Relaxed structures: P-3m1 CaMg2As2(10-11) on I-42d CuGaSe2(101)

3 cells of CaMg2As2(10-11) on 3 of CuGaSe2(101), with [1-10-1] along [1-3-1]; the film is strained by +4.5% and −4.8% in the plane and +0.7% along its normal. The learned potential PET-MAD placed the film on the substrate, for up to three pairs of terminations. DFT then relaxed up to 6 Å on each side of the interface, with the rest of the substrate held and the rest of the film rigid, and the same atoms of each slab alone.

The interface (36 As, 18 Ca, 30 Cu, 30 Ga, 36 Mg and 60 Se atoms), relaxed in r2SCAN+rVV10:
210
Lattice="8.3915 6.1885 0 -8.3915 6.1885 0 0 0 57.6" pbc="T T F"
Se -6.977 5.305 6.813
Se -1.382 5.305 6.813
Se 4.212 5.305 6.813
Se 1.314 2.914 7.824
Se -1.483 9.103 7.824
Se 4.111 9.103 7.824
Ga -5.987 7.027 8.001
Ga -0.393 7.027 8.001
Ga 5.201 7.027 8.001
Ga -2.809 4.657 8.598
Ga 2.785 4.657 8.598
Ga -0.012 10.845 8.598
Se -4.11 6.612 9.377
Se 1.484 6.612 9.377
Se 7.079 6.612 9.377
Cu 0.112 2.336 9.817
Cu -2.685 8.524 9.817
Cu 2.91 8.524 9.817
Se -1.396 4.105 10.514
Se 4.198 4.105 10.514
Se 1.401 10.294 10.514
Cu -5.627 5.978 11.13
Cu -0.032 5.978 11.13
Cu 5.562 5.978 11.13
Se 1.394 1.666 11.748
Se -1.404 7.855 11.748
Se 4.191 7.855 11.748
Ga -2.797 3.527 12.389
Ga 2.797 3.527 12.389
Ga 0 9.715 12.389
Se -4.217 5.39 13.013
Se 1.377 5.39 13.013
Se 6.971 5.39 13.013
Ga 0 1.065 13.637
Ga -2.797 7.253 13.637
Ga 2.797 7.253 13.637
Se -1.399 2.938 14.28
Se -4.196 9.126 14.28
Se 1.399 9.126 14.28
Cu -5.594 4.791 14.884
Cu 0 4.791 14.884
Cu 5.594 4.791 14.884
Se -6.971 6.654 15.508
Se -1.377 6.654 15.508
Se 4.217 6.654 15.508
Cu -2.797 2.329 16.132
Cu 2.797 2.329 16.132
Cu 0 8.518 16.132
Se -4.196 4.183 16.736
Se 1.399 4.183 16.736
Se -1.399 10.371 16.736
Ga -2.797 6.055 17.38
Ga 2.797 6.055 17.38
Ga 0 12.244 17.38
Se -1.42 1.73 18.003
Se -4.217 7.919 18.003
Se 1.377 7.919 18.003
Ga 0 3.593 18.627
Ga -2.797 9.782 18.627
Ga 2.797 9.782 18.627
Se -6.993 5.466 19.27
Se -1.399 5.466 19.27
Se 4.196 5.466 19.27
Cu -5.594 7.32 19.875
Cu 0 7.32 19.875
Cu 5.594 7.32 19.875
Se 1.42 2.994 20.498
Se -1.377 9.183 20.498
Se 4.217 9.183 20.498
Cu -2.797 4.858 21.122
Cu 2.797 4.858 21.122
Cu 0 11.046 21.122
Se -4.196 6.711 21.727
Se 1.399 6.711 21.727
Se 6.993 6.711 21.727
Ga 0 2.396 22.37
Ga -2.797 8.584 22.37
Ga 2.797 8.584 22.37
Se -1.42 4.259 22.994
Se 4.174 4.259 22.994
Se 1.377 10.447 22.994
Ga -5.594 6.122 23.617
Ga 0 6.122 23.617
Ga 5.594 6.122 23.617
Se 1.399 1.806 24.26
Se -1.399 7.995 24.26
Se 4.196 7.995 24.26
Cu -2.797 3.66 24.865
Cu 2.797 3.66 24.865
Cu 0 9.848 24.865
Se -4.174 5.523 25.489
Se 1.42 5.523 25.489
Se 7.014 5.523 25.489
Cu 0.016 1.178 26.122
Cu -2.806 7.394 26.125
Cu 2.806 7.366 26.1
Se -1.384 3.053 26.648
Se 1.454 9.265 26.64
Se -4.228 9.238 26.725
Ga 0.014 4.882 27.347
Ga -5.597 4.947 27.378
Ga 5.607 4.881 27.374
Se -1.327 6.8 27.929
Se 4.219 6.781 27.921
Se -7.024 6.794 28.009
Ga -2.795 2.534 28.533
Ga 0.14 8.643 28.551
Ga 2.861 2.422 28.691
Se 1.314 4.29 29.322
Se -4.179 4.418 29.279
Se -1.404 10.373 29.3
Cu 2.551 6.275 29.445
Cu 8.012 6.295 29.48
Cu -3.008 6.524 29.49
Se -1.694 1.778 30.445
Se 1.473 8.107 30.425
Se -4.386 7.991 30.66
Cu -0.493 3.875 30.828
Cu -2.187 8.765 30.969
Cu 2.868 9.976 31.169
Mg 0.376 6.32 32.162
Mg 0.185 10.268 32.307
Mg 0.213 2.03 32.614
As -1.142 4.309 33.047
As -1.234 8.23 33.064
As 7.252 6.096 33.172
Ca 5.003 8.186 33.246
Ca -3.615 6.294 33.296
Ca 4.79 4.121 33.415
As 2.733 6.231 33.488
As 2.706 10.328 33.463
As 2.57 2.096 33.761
Mg 1.345 8.242 34.336
Mg 1.313 4.265 34.386
Mg -7.116 6.147 34.438
Mg -1.633 4.172 35.646
Mg 6.76 6.179 35.699
Mg -1.688 8.279 35.65
As 5.322 4.143 36.419
As -3.069 6.205 36.381
As 5.358 8.281 36.361
Ca -5.291 4.141 36.698
Ca 3.083 6.215 36.653
Ca -5.369 8.277 36.7
As 0.796 8.274 36.889
As 0.787 4.162 36.958
As -7.566 6.178 37.008
Mg -0.589 2.078 37.696
Mg -0.589 6.204 37.696
Mg -0.589 10.329 37.696
Mg 4.885 4.156 38.987
Mg -3.506 6.219 38.987
Mg 4.885 8.282 38.987
As -4.9 4.159 39.745
As 3.492 6.221 39.745
As -4.9 8.284 39.745
Ca 1.232 4.146 40.01
Ca -7.16 6.208 40.01
Ca 1.232 8.271 40.01
As -1.031 2.075 40.28
As -1.031 6.2 40.28
As -1.031 10.326 40.28
Mg -2.424 4.141 41.039
Mg 5.968 6.204 41.039
Mg -2.423 8.267 41.039
Mg -5.34 4.156 42.331
Mg 3.051 6.219 42.331
Mg -5.341 8.282 42.331
As 1.658 4.159 43.089
As -6.734 6.221 43.089
As 1.658 8.284 43.089
Ca -0.603 2.083 43.354
Ca -0.603 6.208 43.354
Ca -0.603 10.334 43.354
As -2.865 4.137 43.623
As 5.527 6.2 43.623
As -2.865 8.263 43.623
Mg 4.134 4.141 44.383
Mg -4.258 6.204 44.383
Mg 4.134 8.267 44.383
Mg 1.217 4.156 45.674
Mg -7.175 6.219 45.674
Mg 1.217 8.282 45.674
As -0.182 2.092 46.389
As -0.182 6.217 46.389
As -0.182 10.343 46.389
Ca -2.432 4.148 46.696
Ca 5.96 6.211 46.696
Ca -2.432 8.274 46.696
As 3.673 4.151 46.972
As -4.719 6.213 46.972
As 3.673 8.276 46.972
Mg 2.251 2.09 47.74
Mg 2.251 6.215 47.74
Mg 2.251 10.341 47.74
Mg -0.702 2.087 48.95
Mg -0.702 6.213 48.95
Mg -0.702 10.338 48.95
As -2.008 4.149 49.842
As 6.383 6.212 49.842
As -2.008 8.274 49.842
Ca 4.185 4.149 49.963
Ca -4.206 6.212 49.963
Ca 4.185 8.275 49.963
As 1.882 2.087 50.338
As 1.882 6.213 50.338
As 1.882 10.339 50.338
Mg 0.465 4.152 50.82
Mg -7.926 6.215 50.82
Mg 0.465 8.278 50.82

The strained slab of P-3m1 CaMg2As2(10-11) alone (36 As, 18 Ca and 36 Mg atoms), relaxed in r2SCAN+rVV10:
90
Lattice="8.3915 6.1885 0 -8.3915 6.1885 0 0 0 32" pbc="T T F"
Mg 0.149 2.081 6.872
Mg 0.148 6.205 6.872
Mg 0.148 10.331 6.872
As -1.273 4.143 7.333
As 7.121 6.206 7.334
As -1.272 8.268 7.333
Ca 4.826 4.142 7.746
Ca -3.567 6.205 7.746
Ca 4.826 8.269 7.746
As 2.625 2.079 7.83
As 2.626 6.205 7.828
As 2.625 10.331 7.829
Mg 1.319 4.143 8.713
Mg -7.076 6.205 8.713
Mg 1.318 8.268 8.713
Mg -1.633 4.141 9.938
Mg 6.757 6.204 9.94
Mg -1.634 8.267 9.939
As 5.338 4.142 10.715
As -3.053 6.205 10.715
As 5.338 8.268 10.715
Ca -5.339 4.144 10.983
Ca 3.053 6.206 10.983
Ca -5.339 8.268 10.982
As 0.798 4.139 11.277
As -7.593 6.202 11.277
As 0.799 8.265 11.276
Mg -0.599 2.075 12.01
Mg -0.599 6.201 12.01
Mg -0.6 10.326 12.01
Mg 4.875 4.153 13.301
Mg -3.517 6.216 13.301
Mg 4.875 8.279 13.301
As -4.91 4.156 14.059
As 3.482 6.218 14.059
As -4.91 8.281 14.059
Ca 1.221 4.143 14.324
Ca -7.17 6.205 14.324
Ca 1.221 8.268 14.324
As -1.041 2.072 14.594
As -1.041 6.197 14.594
As -1.041 10.323 14.594
Mg -2.434 4.138 15.354
Mg 5.958 6.201 15.354
Mg -2.434 8.264 15.354
Mg -5.351 4.153 16.645
Mg 3.041 6.216 16.645
Mg -5.351 8.279 16.645
As 1.648 4.156 17.403
As -6.744 6.218 17.403
As 1.648 8.281 17.403
Ca -0.613 2.08 17.668
Ca -0.613 6.205 17.668
Ca -0.613 10.331 17.668
As -2.875 4.134 17.938
As 5.516 6.197 17.938
As -2.875 8.26 17.938
Mg 4.124 4.138 18.697
Mg -4.268 6.201 18.697
Mg 4.124 8.264 18.697
Mg 1.207 4.153 19.988
Mg -7.185 6.216 19.988
Mg 1.207 8.279 19.988
As -0.192 2.089 20.703
As -0.192 6.214 20.703
As -0.192 10.34 20.703
Ca -2.442 4.145 21.01
Ca 5.949 6.208 21.01
Ca -2.442 8.271 21.01
As 3.663 4.147 21.286
As -4.729 6.21 21.286
As 3.663 8.273 21.286
Mg 2.24 2.087 22.054
Mg 2.241 6.212 22.054
Mg 2.24 10.338 22.054
Mg -0.712 2.084 23.264
Mg -0.712 6.21 23.264
Mg -0.712 10.335 23.264
As -2.018 4.146 24.156
As 6.373 6.209 24.156
As -2.018 8.271 24.156
Ca 4.175 4.146 24.277
Ca -4.216 6.209 24.277
Ca 4.175 8.272 24.277
As 1.872 2.084 24.652
As 1.872 6.21 24.652
As 1.872 10.336 24.652
Mg 0.455 4.149 25.134
Mg -7.936 6.212 25.134
Mg 0.455 8.275 25.134

The interface (36 As, 18 Ca, 30 Cu, 30 Ga, 36 Mg and 60 Se atoms), relaxed in r2SCAN+rVV10:
210
Lattice="8.3915 6.1885 0 -8.3915 6.1885 0 0 0 57.6" pbc="T T F"
Se -1.78 1.667 6.737
Se -4.577 7.855 6.737
Se 1.018 7.855 6.737
Cu -0.081 0.382 7.428
Cu -2.878 6.571 7.428
Cu 2.717 6.571 7.428
Cu -0.322 2.949 8.023
Cu -3.119 9.137 8.023
Cu 2.475 9.137 8.023
Se -6.889 5.226 8.32
Se -1.294 5.226 8.32
Se 4.3 5.226 8.32
Ga -5.51 7.199 8.829
Ga 0.085 7.199 8.829
Ga 5.679 7.199 8.829
Se 1.42 2.841 9.574
Se -1.377 9.029 9.574
Se 4.217 9.029 9.574
Ga -2.793 4.752 10.17
Ga 2.802 4.752 10.17
Ga 0.004 10.941 10.17
Se -4.199 6.607 10.809
Se 1.395 6.607 10.809
Se 6.989 6.607 10.809
Cu -0.005 2.265 11.412
Cu -2.803 8.454 11.412
Cu 2.792 8.454 11.412
Se -1.377 4.126 12.036
Se 4.217 4.126 12.036
Se 1.42 10.314 12.036
Cu -5.594 5.989 12.659
Cu 0 5.989 12.659
Cu 5.594 5.989 12.659
Se 1.399 1.654 13.264
Se -1.399 7.842 13.264
Se 4.196 7.842 13.264
Ga -2.797 3.527 13.907
Ga 2.797 3.527 13.907
Ga 0 9.715 13.907
Se -4.217 5.39 14.531
Se 1.377 5.39 14.531
Se 6.971 5.39 14.531
Ga 0 1.065 15.155
Ga -2.797 7.253 15.155
Ga 2.797 7.253 15.155
Se -1.399 2.938 15.798
Se -4.196 9.126 15.798
Se 1.399 9.126 15.798
Cu -5.594 4.791 16.402
Cu 0 4.791 16.402
Cu 5.594 4.791 16.402
Se -6.971 6.654 17.026
Se -1.377 6.654 17.026
Se 4.217 6.654 17.026
Cu -2.797 2.329 17.65
Cu 2.797 2.329 17.65
Cu 0 8.518 17.65
Se -4.196 4.183 18.254
Se 1.399 4.183 18.254
Se -1.399 10.371 18.254
Ga -2.797 6.055 18.897
Ga 2.797 6.055 18.897
Ga 0 12.244 18.897
Se -1.42 1.73 19.521
Se -4.217 7.919 19.521
Se 1.377 7.919 19.521
Ga 0 3.593 20.145
Ga -2.797 9.782 20.145
Ga 2.797 9.782 20.145
Se -6.993 5.466 20.788
Se -1.399 5.466 20.788
Se 4.196 5.466 20.788
Cu -5.594 7.32 21.392
Cu 0 7.32 21.392
Cu 5.594 7.32 21.392
Se 1.42 2.994 22.016
Se -1.377 9.183 22.016
Se 4.217 9.183 22.016
Cu -2.797 4.858 22.64
Cu 2.797 4.858 22.64
Cu 0 11.046 22.64
Se -4.196 6.711 23.244
Se 1.399 6.711 23.244
Se 6.993 6.711 23.244
Ga 0 2.396 23.888
Ga -2.797 8.584 23.888
Ga 2.797 8.584 23.888
Se -1.42 4.259 24.511
Se 4.174 4.259 24.511
Se 1.377 10.447 24.511
Ga -5.594 6.122 25.135
Ga 0 6.122 25.135
Ga 5.594 6.122 25.135
Se 1.438 1.809 25.783
Se -1.399 7.979 25.808
Se 4.15 7.97 25.774
Cu -2.812 3.59 26.412
Cu 2.788 3.699 26.417
Cu 0.049 9.8 26.44
Se 7.1 5.566 26.924
Se -4.143 5.519 26.989
Se 1.395 5.581 27.005
Cu 2.728 7.485 27.682
Cu 0.231 1.079 27.756
Cu -2.675 7.318 27.765
Se -1.17 3.017 28.04
Se -4.12 9.197 28.176
Se 1.294 9.245 28.435
Ga 5.61 4.927 28.692
Ga -5.592 4.913 28.846
Ga -0.117 5.12 28.849
Ga -3.259 2.456 28.953
Se 4.092 6.615 29.444
Se -6.744 6.833 29.688
Se -1.473 6.886 29.812
Ga 3.066 2.684 30.241
Se -4.006 4.069 30.46
Se 1.123 4.057 30.545
Ga -0.173 8.896 30.546
Se -1.351 10.958 30.535
Mg -6.308 6.878 32.329
Mg 2.751 9.159 32.322
Mg 2.339 5.085 32.474
As 3.749 2.813 32.704
As 0.113 9.006 33.069
Ca -2.261 6.894 33.172
As 3.848 7.022 33.189
Ca 6.081 5.004 33.262
As -4.673 5.128 33.351
Ca -2.28 2.934 33.509
As -0.174 0.798 33.69
As -0.113 5.01 33.783
Mg 1.171 2.871 34.362
Mg 1.347 7.065 34.398
Mg 1.286 11.127 34.409
Mg -4.202 9.031 35.636
Mg 4.226 7.007 35.727
Mg -4.178 4.968 35.809
As 5.605 4.894 36.406
As -2.764 7.048 36.442
As -2.79 2.886 36.498
Ca -0.516 0.812 36.696
Ca -0.503 4.973 36.718
As 1.792 2.873 36.925
Ca -0.54 9.057 36.868
As 1.732 7.03 37.013
As 1.693 11.101 37.029
Mg 3.131 4.939 37.751
Mg -5.26 7.001 37.751
Mg 3.131 9.064 37.751
Mg -2.343 2.891 39.042
Mg 6.048 4.954 39.042
Mg -2.343 7.017 39.042
As -0.95 0.831 39.8
As -0.95 4.956 39.8
As -0.95 9.082 39.8
Ca 1.31 2.881 40.065
Ca 1.31 7.006 40.065
Ca 1.311 11.132 40.065
As 3.573 4.935 40.335
As -4.819 6.998 40.335
As 3.573 9.061 40.335
Mg -3.426 4.939 41.094
Mg 4.965 7.001 41.094
Mg -3.426 9.064 41.094
Mg -0.509 0.828 42.386
Mg -0.509 4.954 42.386
Mg -0.509 9.08 42.386
As 0.884 2.893 43.144
As 0.884 7.019 43.144
As 0.884 11.145 43.144
Ca 3.145 4.943 43.409
Ca -5.247 7.006 43.409
Ca 3.145 9.069 43.409
As -2.985 4.935 43.678
As 5.407 6.998 43.678
As -2.985 9.061 43.678
Mg -1.592 2.876 44.438
Mg -1.592 7.001 44.438
Mg -1.592 11.127 44.438
Mg 1.325 2.891 45.729
Mg 1.325 7.017 45.729
Mg 1.325 11.142 45.729
As 2.724 4.952 46.444
As -5.668 7.015 46.444
As 2.724 9.078 46.444
Ca -3.417 4.946 46.75
Ca 4.974 7.009 46.75
Ca -3.417 9.072 46.75
As -1.131 2.885 47.027
As -1.131 7.011 47.027
As -1.131 11.137 47.027
Mg 0.291 0.825 47.795
Mg 0.291 4.95 47.795
Mg 0.291 9.076 47.795
Mg 3.244 4.947 49.005
Mg -5.147 7.01 49.005
Mg 3.244 9.073 49.005
As -3.841 4.947 49.897
As 4.55 7.009 49.897
As -3.841 9.072 49.897
Ca -1.643 2.884 50.018
Ca -1.643 7.01 50.018
Ca -1.643 11.136 50.018
As 0.66 0.822 50.393
As 0.66 4.948 50.393
As 0.66 9.074 50.393
Mg 2.077 2.887 50.874
Mg -6.315 4.95 50.874
Mg 2.077 7.013 50.874
